Relaxed surfaces of Cs2Ba3Mo3Re2O20 (Cc)

Miller indices refer to the conventional cell with roughly a = 8.0 Å, b = 8.0 Å, c = 34.0 Å, beta = 96.5°. A slab's termination, or an adsorbate's site, needn't be the most stable one. Unless it was free, the lattice is the bulk crystal's, which may come from another functional.

A (001) slab (6 Ba, 4 Cs, 6 Mo, 40 O and 4 Re atoms), relaxed in r2SCAN with the first 44 atoms held:
60
Lattice="5.6908 0 0 -0.0005 5.6908 0 0 0 48.7909" pbc="T T F"
Ba 5.131 0.807 12.818
Mo 2.27 3.652 12.886
O 3.595 2.898 13.818
O 0.935 4.367 13.834
O 3.564 0.081 14.972
O 0.985 1.503 14.968
Mo 2.272 0.788 15.961
Ba 5.111 3.639 15.961
O 1.56 5.187 16.948
O 2.982 2.075 16.956
O 0.154 2.125 18.085
O 4.376 5.155 18.105
Mo 5.13 0.792 19.035
Ba 2.283 3.621 19.104
O 0.726 0.103 20.015
O 3.9 1.486 20.085
O 0.815 3.273 21.48
O 3.722 3.976 21.537
Re 5.079 3.408 22.452
Cs 2.112 0.625 22.621
O 4.788 1.861 23.157
O 5.372 4.525 23.733
O 2.527 2.854 25.058
O 1.943 5.519 25.632
Cs 4.96 1.067 26.169
Re 2.237 3.973 26.338
O 0.881 3.406 27.256
O 3.665 4.11 27.307
O 1.051 0.208 28.706
O 3.568 1.59 28.774
Ba 5.128 3.762 29.686
Mo 2.282 0.901 29.755
O 1.529 2.227 30.687
O 2.997 5.257 30.703
O 4.402 2.195 31.84
O 0.133 5.307 31.837
Mo 5.11 0.903 32.829
Ba 2.269 3.743 32.829
O 3.818 0.191 33.816
O 0.706 1.613 33.824
O 3.786 3.007 34.973
O 0.756 4.476 34.954
Mo 5.113 3.761 35.903
Ba 2.252 0.915 35.972
O 0.796 3.236 8.548
O 3.845 4.057 8.513
Cs 2.289 0.777 9.328
Re 5.149 3.636 9.55
O 4.667 2.252 10.484
O 5.59 5.007 10.52
O 1.572 2.413 11.846
O 2.969 4.92 11.884
O 0.121 2.523 36.944
O 4.414 5.03 36.905
O 2.712 2.356 38.312
O 1.791 5.111 38.267
Re 2.228 3.742 39.241
Cs 5.093 0.882 39.46
O 0.888 3.345 40.242
O 3.53 4.165 40.28
